Relaxed surfaces of AgI (I4/mmm)

Miller indices refer to the conventional cell with roughly a = 4.3 Å, c = 44.0 Å. A slab's termination, or an adsorbate's site, needn't be the most stable one. Unless it was free, the lattice is the bulk crystal's, which may come from another functional.

A (001) slab (7 Ag and 7 I atoms), relaxed in r2SCAN+rVV10:
14
Lattice="4.2949 0 0 0 4.2949 0 0 0 34.3223" pbc="T T F"
I 0 0 7.179
Ag 2.147 0 9.123
Ag 0 2.147 9.123
I 2.147 2.147 11.057
I 0 0 14.089
Ag 2.147 2.147 14.21
Ag 0 0 17.161
I 2.147 2.147 17.161
Ag 2.147 2.147 20.113
I 0 0 20.233
I 2.147 2.147 23.265
Ag 2.147 0 25.2
Ag 0 2.147 25.2
I 0 0 27.143

A (107) slab (42 Ag and 42 I atoms), relaxed in r2SCAN+rVV10 with the first 30 atoms held:
84
Lattice="8.5898 0 0 -2.1475 27.2342 0 0 0 25.1442" pbc="T T F"
Ag 2.147 24.864 10.781
Ag 6.442 24.864 10.781
Ag 0 21.221 10.945
Ag 4.295 21.221 10.945
Ag 2.147 6.694 11.631
Ag 6.442 6.694 11.631
Ag 2.147 14.614 11.723
Ag 6.442 14.614 11.723
I 2.147 3.896 12.354
I 6.442 3.896 12.354
I 2.147 11.816 12.446
I 6.442 11.816 12.446
I 0 0.191 12.477
I 4.295 0.191 12.477
I 0 23.678 12.572
I 4.295 23.678 12.572
I 0 8.306 12.698
I 4.295 8.306 12.698
I 2.147 19.931 12.667
I 6.442 19.931 12.667
I 0 16.227 12.79
I 4.295 16.227 12.79
Ag 0 5.509 13.422
Ag 4.295 5.509 13.422
Ag 0 13.428 13.513
Ag 4.295 13.428 13.513
Ag 0 26.136 14.199
Ag 4.295 26.136 14.199
Ag 2.147 22.493 14.363
Ag 6.442 22.493 14.363
I 0.913 26.073 8.465
I 5.091 2.726 8.643
Ag 6.514 9.147 8.632
Ag 2.2 9.156 8.64
I 4.883 26.148 8.622
I 2.242 6.378 8.683
I 6.527 6.37 8.688
I 2.156 14.221 8.722
I 6.45 14.215 8.723
I 6.473 21.931 8.837
I 0.831 2.751 8.89
I 0.061 10.833 8.867
I 4.361 10.819 8.858
Ag 2.161 16.993 8.872
Ag 6.452 16.985 8.875
I 2.158 21.882 8.861
I 0.012 18.651 8.951
I 4.314 18.659 9.014
Ag 4.238 23.606 9.301
Ag -0.059 23.668 9.258
Ag 0.909 0.075 9.709
Ag 0.063 7.855 9.922
Ag 4.362 7.879 9.921
Ag 0.007 15.601 10.044
Ag 4.301 15.598 10.041
Ag 7.101 1.657 10.189
Ag 3.163 1.723 10.303
Ag -1.015 18.399 14.841
Ag 3.636 18.466 14.955
Ag 2.14 4.521 15.101
Ag 6.436 4.524 15.103
Ag 6.376 12.243 15.223
Ag 2.085 12.268 15.223
Ag 1.238 20.047 15.435
Ag 4.352 23.75 15.844
Ag 0.059 23.689 15.886
I 6.424 1.463 16.13
I 2.136 1.472 16.194
Ag -0.013 3.129 16.272
Ag 4.286 3.137 16.269
I 2.086 9.289 16.277
I 6.376 9.304 16.287
I 1.316 17.371 16.254
I 2.117 25.425 16.308
I 6.432 25.474 16.283
I -0.008 5.901 16.422
I 4.288 5.907 16.421
Ag -0.052 10.966 16.504
Ag 4.224 10.975 16.512
I -0.095 13.745 16.461
I 4.21 13.752 16.456
I 5.647 17.397 16.502
I 3.706 21.208 16.522
I -0.913 21.284 16.679

A (101) slab (42 Ag and 42 I atoms), relaxed in r2SCAN+rVV10 with the first 30 atoms held:
84
Lattice="8.5898 0 0 -2.1475 22.8111 0 0 0 27.2275" pbc="T T F"
Ag 0 19.271 11.476
Ag 4.295 19.271 11.476
I 0 22.205 11.753
I 4.295 22.205 11.753
Ag 2.147 2.328 12.031
Ag 6.442 2.328 12.031
I 2.147 5.46 12.327
I 6.442 5.46 12.327
Ag 0 7.386 12.509
Ag 4.295 7.386 12.509
I 2.147 12.086 12.953
I 6.442 12.086 12.953
Ag 0 14.01 13.135
Ag 4.295 14.01 13.135
I 2.147 18.944 13.602
I 6.442 18.944 13.602
Ag 2.147 22.002 13.891
Ag 6.442 22.002 13.891
I 0 2.25 14.18
I 4.295 2.25 14.18
Ag 2.147 7.183 14.647
Ag 6.442 7.183 14.647
I 0 9.108 14.829
I 4.295 9.108 14.829
Ag 2.147 13.808 15.273
Ag 6.442 13.808 15.273
I 0 15.734 15.455
I 4.295 15.734 15.455
Ag 0 18.866 15.752
Ag 4.295 18.866 15.752
I 0.114 22.692 6.852
I 4.192 22.684 6.854
I 2.15 6.086 7.712
I 6.438 6.096 7.702
I 2.149 12.628 8.32
I 6.438 12.665 8.28
Ag 6.453 21.872 8.342
Ag 0 7.536 8.556
Ag 4.292 7.549 8.554
Ag 0.01 14.13 9.114
Ag 4.283 14.125 9.139
Ag 3.715 21.146 9.131
Ag 0.613 21.17 9.133
I 2.145 18.844 9.244
Ag 2.056 1.187 9.304
Ag 6.518 1.181 9.306
I 6.444 19.246 9.395
I 4.289 2.9 9.922
I -0.008 3.014 9.891
Ag 2.148 7.506 10.376
Ag 6.44 7.501 10.373
I -0.002 9.532 10.509
I 4.296 9.535 10.511
Ag 6.45 14.041 10.935
Ag 2.137 14.095 10.966
I -0.025 16.078 11.122
I 4.316 16.076 11.143
I -0.002 21.784 15.849
I 4.296 21.743 15.862
Ag 2.114 1.908 16.478
Ag 6.369 1.907 16.459
I 2.148 5.039 16.69
I 6.441 5.041 16.69
Ag 0.001 7.016 16.725
Ag 4.295 7.02 16.727
Ag 4.296 13.45 17.169
Ag 0.002 13.64 17.338
I 2.121 11.657 17.377
I 6.471 11.657 17.375
Ag 2.161 21.685 17.929
Ag 6.425 21.708 17.932
I 2.006 18.863 18.019
I 6.643 18.897 18.073
Ag 4.339 17.417 18.238
I -0.063 1.607 18.422
I 4.246 1.575 18.462
Ag 2.147 7.112 18.555
Ag 6.444 7.115 18.554
Ag 2.218 13.902 19.05
Ag 6.377 13.898 19.05
I 0.001 8.582 19.407
I 4.295 8.577 19.412
I 0.002 15.318 19.858
I 4.299 15.318 20.13

A (103) slab (42 Ag and 42 I atoms), relaxed in r2SCAN+rVV10 with the first 30 atoms held:
84
Lattice="8.5898 0 0 -2.1475 23.6059 0 0 0 26.7956" pbc="T T F"
Ag 0 17.84 11.332
Ag 4.295 17.84 11.332
I 2.147 10.507 11.484
I 6.442 10.507 11.484
Ag 0 12.367 12.011
Ag 4.295 12.367 12.011
I 0 20.676 12.136
I 4.295 20.676 12.136
Ag 2.147 5.379 12.261
Ag 6.442 5.379 12.261
I 0 7.239 12.789
I 4.295 7.239 12.789
Ag 0 23.511 12.941
Ag 4.295 23.511 12.941
I 2.147 17.134 13.364
I 6.442 17.134 13.364
I 2.147 2.932 13.799
I 6.442 2.932 13.799
Ag 2.147 11.781 14.077
Ag 6.442 11.781 14.077
Ag 2.147 20.09 14.202
Ag 6.442 20.09 14.202
Ag 0 4.793 14.327
Ag 4.295 4.793 14.327
I 0 13.641 14.605
I 4.295 13.641 14.605
I 2.147 23.045 15.041
I 6.442 23.045 15.041
Ag 0 16.668 15.464
Ag 4.295 16.668 15.464
I 2.181 12.028 6.977
I 6.478 12.038 6.974
I 0.33 22.045 7.471
I 4.799 22.193 7.483
Ag 0.036 13.318 8.078
Ag 4.327 13.285 8.108
I -0.022 8.579 8.402
I 4.278 8.573 8.39
Ag 2.688 20.765 8.521
Ag 2.125 6.908 8.647
Ag 6.426 6.9 8.644
I 6.491 18.027 9.172
I 2.327 18.08 9.174
Ag 0.045 19.921 9.277
I 2.123 4.245 9.536
I 6.413 4.239 9.539
Ag 5.885 20.758 9.646
Ag 2.171 12.81 9.857
Ag 6.495 12.813 9.856
Ag -0.358 22.752 10.071
Ag 4.055 22.904 10.099
Ag -0.021 6.044 10.232
Ag 4.274 6.053 10.23
I 0.054 14.786 10.446
I 4.342 14.769 10.465
I 4.094 0.895 10.923
I 8.455 0.961 10.98
I 2.12 9.29 15.772
I 6.466 9.29 15.771
Ag 4.294 11.11 15.893
Ag -0.001 11.265 16.09
I -0.008 19.53 16.085
I 4.284 19.482 16.089
Ag 2.14 4.124 16.324
Ag 6.429 4.099 16.336
I -0.014 5.943 17.072
I 4.288 5.947 17.073
Ag -0.089 22.347 17.304
Ag 4.21 22.362 17.283
Ag 4.306 14.779 17.635
I 1.979 16.229 17.707
I 6.629 16.232 17.718
Ag 2.214 11.196 17.821
Ag 6.375 11.195 17.821
Ag 0 3.267 17.913
Ag 4.275 3.276 17.925
Ag 2.156 19.016 18.108
Ag 6.416 19.012 18.111
I 2.138 1.636 18.311
I 6.43 1.652 18.308
I -0.001 12.429 18.882
I 4.295 12.378 19.146
I 2.072 21.558 19.131
I 6.347 21.554 19.13

A (1 1 10) slab (35 Ag and 35 I atoms), relaxed in r2SCAN+rVV10 with the first 26 atoms held:
70
Lattice="6.0739 0 0 0 27.3187 0 0 0 27.023" pbc="T T F"
Ag 3.037 7.988 11.286
Ag 0 14.576 12.038
I 0 3.685 12.062
I 3.037 14.68 12.107
Ag 1.518 1.233 12.249
Ag 4.555 1.233 12.249
I 0 26.1 12.437
Ag 0 10.438 12.924
I 3.037 10.438 12.924
I 0 22.095 13.412
Ag 1.518 19.644 13.6
Ag 4.555 19.644 13.6
I 3.037 6.196 13.741
Ag 0 6.3 13.811
I 0 17.192 13.787
I 3.037 1.997 14.587
Ag 3.037 12.888 14.563
I 0 12.992 14.632
Ag 1.518 26.863 14.774
Ag 4.555 26.863 14.774
I 3.037 24.412 14.961
I 0 8.75 15.449
Ag 3.037 8.75 15.449
I 3.037 20.407 15.937
Ag 1.518 17.956 16.124
Ag 4.555 17.956 16.124
I 2.877 14.294 7.082
I 5.962 2.58 7.284
I 6.071 25.639 7.848
I 3.229 9.429 8.324
I 0.003 21.109 8.518
Ag 3.128 12.123 8.731
Ag 1.422 23.559 9.023
Ag 4.653 23.557 9.028
I 3.101 5.635 9.347
Ag 1.201 3.679 9.439
Ag 0.064 0.777 9.478
Ag 1.359 14.403 9.471
Ag 4.169 14.973 9.459
Ag 4.336 3.18 9.603
I 0.063 16.885 9.661
I 3.02 0.571 9.892
Ag 1.516 10.146 10.327
I 5.76 12.214 10.262
Ag 1.47 21.345 11.055
Ag 4.609 21.35 11.054
I 3.045 19.005 11.186
I 3.035 23.906 11.179
I 6.025 7.868 11.305
I 6.049 4.568 16.295
Ag 3.058 4.68 16.298
I 2.923 15.439 16.354
I 5.989 0.013 17.197
I 2.978 11.446 17.182
Ag 0.768 13.643 17.246
Ag 1.272 24.729 17.339
Ag 1.449 2.395 17.354
Ag 4.163 24.133 17.595
I 0.065 22.299 17.688
Ag 4.601 9.338 17.921
Ag 0.112 6.974 18.008
I 3.007 6.935 18.074
Ag 5.089 15.769 18.103
I 0.034 18.278 18.526
Ag 0.645 11.173 18.735
Ag 3.213 0.486 18.877
I 3.413 3.114 19.129
I 2.853 25.317 19.724
I 5.786 13.654 19.777
I 0.052 8.939 20.225

A (3 1 14) slab (63 Ag and 63 I atoms), relaxed in r2SCAN+rVV10 with the first 42 atoms held:
126
Lattice="13.5817 0 0 5.4327 24.6195 0 0 0 24.7278" pbc="T T F"
I 9.507 2.935 11.045
Ag 2.716 3.051 10.996
I 6.791 17.056 11.023
I 12.224 24.244 10.958
Ag 5.433 6.294 11.111
I 12.224 6.294 11.111
Ag 8.828 15.01 11.143
Ag 15.619 15.01 11.143
Ag 7.47 22.197 11.079
Ag 14.261 22.197 11.079
Ag 8.149 9.537 11.226
I 14.94 9.652 11.178
I 9.507 20.151 11.199
I 4.075 12.963 11.264
I 2.716 0.149 12.211
Ag 12.224 3.575 12.249
I 5.433 3.46 12.297
I 16.298 17.58 12.276
Ag 10.186 22.722 12.332
Ag 16.977 22.722 12.332
I 8.149 6.818 12.364
Ag 14.94 6.818 12.364
I 10.865 10.176 12.43
Ag 4.754 15.534 12.396
Ag 11.544 15.534 12.396
Ag 4.075 10.061 12.479
I 13.582 13.488 12.516
I 5.433 20.676 12.452
I 12.224 0.673 13.464
Ag 8.149 4.1 13.502
I 12.224 18.105 13.529
I 1.358 3.984 13.55
I 4.075 7.343 13.617
Ag 10.865 7.343 13.617
Ag 7.47 16.059 13.649
Ag 14.261 16.059 13.649
Ag 6.112 23.246 13.585
Ag 12.903 23.246 13.585
Ag 13.582 10.586 13.731
I 6.791 10.701 13.683
I 14.94 21.2 13.705
I 9.507 14.012 13.769
I 11.218 4.94 6.888
I 3.288 11.408 6.945
I 11.602 22.362 6.983
I 8.774 0.95 7.093
I 14.282 7.874 7.056
I 5.879 15.022 7.059
I 8.489 18.173 7.229
Ag 10.02 20.298 7.521
I 6.687 5.368 7.655
I 4.2 1.883 7.902
I 4.496 19.294 8.135
Ag 10.864 2.4 8.159
I 7.181 22.831 8.215
I 12.477 11.726 8.322
Ag 3.615 13.771 8.365
I 15.212 15.941 8.444
Ag 8.077 3.171 8.547
Ag 13.69 5.344 8.464
Ag 11.938 7.614 8.535
Ag 2.725 9.04 8.584
I 9.554 8.971 8.551
Ag 10.076 23.897 8.791
Ag 4.455 16.576 8.935
Ag 7.398 19.947 9.058
Ag 15.211 11.696 9.158
Ag 2.058 0.838 9.345
Ag 15.956 20.667 9.289
Ag 9.977 5.28 9.391
Ag 13.424 14.059 9.439
Ag 7.676 7.177 9.476
I 13.397 2.478 9.574
Ag 5.318 3.874 9.585
Ag 10.645 13.343 9.604
I 16.443 23.501 9.618
I 11.107 16.143 9.683
Ag 6.159 14.418 9.793
Ag 5.023 21.617 9.765
Ag 11.52 21.578 9.75
I 2.677 5.676 9.875
I 5.314 9.004 9.923
I 13.549 19.58 9.912
I 8.096 12.386 10.023
I 8.202 1.251 14.704
I 10.984 4.632 14.805
I 8.181 18.676 14.816
I 13.621 7.96 14.852
Ag 15.572 23.838 14.935
Ag 16.708 16.639 14.963
Ag 10.211 16.678 14.977
I 10.624 22.113 15.045
Ag 5.653 0.294 15.124
Ag 10.98 9.762 15.143
I 5.288 14.755 15.11
I 2.901 11.158 15.154
Ag 8.622 6.459 15.252
Ag 6.321 8.356 15.337
Ag 8.307 24.197 15.289
Ag 14.24 12.798 15.383
Ag 5.775 17.589 15.438
Ag 1.087 1.941 15.57
Ag 14.333 18.309 15.67
Ag 17.275 21.68 15.793
Ag 11.655 14.359 15.936
Ag 13.573 4.596 16.143
I 6.744 4.665 16.176
Ag 4.36 6.023 16.193
Ag 8.221 10.465 16.181
Ag 2.608 8.292 16.263
I 6.519 22.315 16.284
I 3.821 1.911 16.406
Ag 18.116 24.485 16.363
I 14.55 15.425 16.513
Ag 5.434 11.237 16.569
I 17.235 18.962 16.593
I 12.098 11.753 16.826
I 9.611 8.269 17.073
Ag 11.71 17.958 17.207
I 13.242 20.083 17.499
I 7.524 12.686 17.635
I 2.016 5.762 17.672
I 10.129 15.894 17.745
I 15.852 23.234 17.669
I 13.01 2.228 17.783
I 5.08 8.696 17.84

A (116) slab (56 Ag and 56 I atoms), relaxed in r2SCAN+rVV10 with the first 44 atoms held:
112
Lattice="12.1478 0 0 0 24.4692 0 0 0 25.6744" pbc="T T F"
Ag 3.037 22.681 11.116
Ag 9.111 22.681 11.116
I 0 22.797 11.162
I 6.074 22.797 11.162
Ag 1.518 10.799 11.257
Ag 4.555 10.799 11.257
Ag 7.592 10.799 11.257
Ag 10.629 10.799 11.257
Ag 1.518 3.493 11.598
Ag 4.555 3.493 11.598
Ag 7.592 3.493 11.598
Ag 10.629 3.493 11.598
I 3.037 15.964 11.693
I 9.111 15.964 11.693
Ag 0 16.08 11.74
Ag 6.074 16.08 11.74
I 0 8.44 11.947
I 6.074 8.44 11.947
I 3.037 1.132 12.287
I 9.111 1.132 12.287
I 0 18.815 12.837
Ag 3.037 18.815 12.837
I 6.074 18.815 12.837
Ag 9.111 18.815 12.837
I 3.037 12.029 13.387
I 9.111 12.029 13.387
I 0 4.722 13.728
I 6.074 4.722 13.728
Ag 0 21.551 13.935
Ag 6.074 21.551 13.935
I 3.037 21.667 13.981
I 9.111 21.667 13.981
Ag 1.518 9.669 14.076
Ag 4.555 9.669 14.076
Ag 7.592 9.669 14.076
Ag 10.629 9.669 14.076
Ag 1.518 2.362 14.417
Ag 4.555 2.362 14.417
Ag 7.592 2.362 14.417
Ag 10.629 2.362 14.417
I 0 14.833 14.512
I 6.074 14.833 14.512
Ag 3.037 14.949 14.558
Ag 9.111 14.949 14.558
I 12.146 20.993 6.804
I 9.145 14.844 7.145
I 11.657 7.014 7.185
I 2.926 14.55 7.201
I 6.47 7.316 7.614
Ag 9.091 7.049 8.311
I 3.327 24.321 8.367
I 8.811 24.26 8.397
Ag 1.837 22.048 8.548
I 5.936 17.38 8.595
Ag 10.299 21.977 8.582
Ag 2.936 17.092 8.717
Ag 6.064 24.32 8.679
Ag 9.37 17.14 8.783
I 9.241 10.149 8.914
I 2.951 9.823 8.955
Ag 2.345 12.576 9.017
Ag 9.804 12.894 8.955
I 0.097 17.29 9.032
I 0.035 2.607 9.347
I 6.117 2.853 9.293
Ag 11.213 5.196 9.251
Ag 1.157 7.465 9.314
Ag 5.383 5.595 9.382
Ag 4.524 14.882 9.54
Ag 7.503 15.05 9.472
I 6.082 12.583 9.584
Ag 0.031 20.094 9.752
I 8.965 19.757 9.924
I 3.153 19.866 9.995
Ag 6.065 20.01 10.163
I 0.013 13.246 10.548
I 2.973 5.876 10.79
I 9.078 5.909 11.019
I 3.004 7.252 14.656
I 9.047 7.285 14.884
I 6.087 24.384 15.126
Ag 12.139 17.621 15.511
I 9.227 17.765 15.68
I 2.892 17.873 15.75
Ag 6.105 17.537 15.922
I 0.008 0.579 16.091
Ag 10.598 22.748 16.135
Ag 1.429 22.581 16.202
Ag 11.457 7.567 16.293
I 6.109 10.554 16.328
Ag 7.231 5.696 16.36
Ag 5.139 7.966 16.424
I 0.043 10.308 16.381
I 6.171 20.341 16.642
Ag 3.73 0.267 16.72
Ag 8.419 0.586 16.658
I 9.025 3.339 16.72
I 3.167 3.012 16.76
Ag 3.296 20.491 16.891
Ag 12.138 13.31 16.995
Ag 9.01 20.539 16.957
Ag 7.911 15.583 17.127
Ag 4.225 15.653 17.092
I 12.01 20.25 17.079
I 9.4 13.31 17.308
I 2.737 13.371 17.278
Ag 3.017 6.112 17.364
I 0.396 5.846 18.06
I 5.584 6.147 18.489
I 3.071 22.787 18.529
I 9 23.08 18.474
I 6.072 16.638 18.87
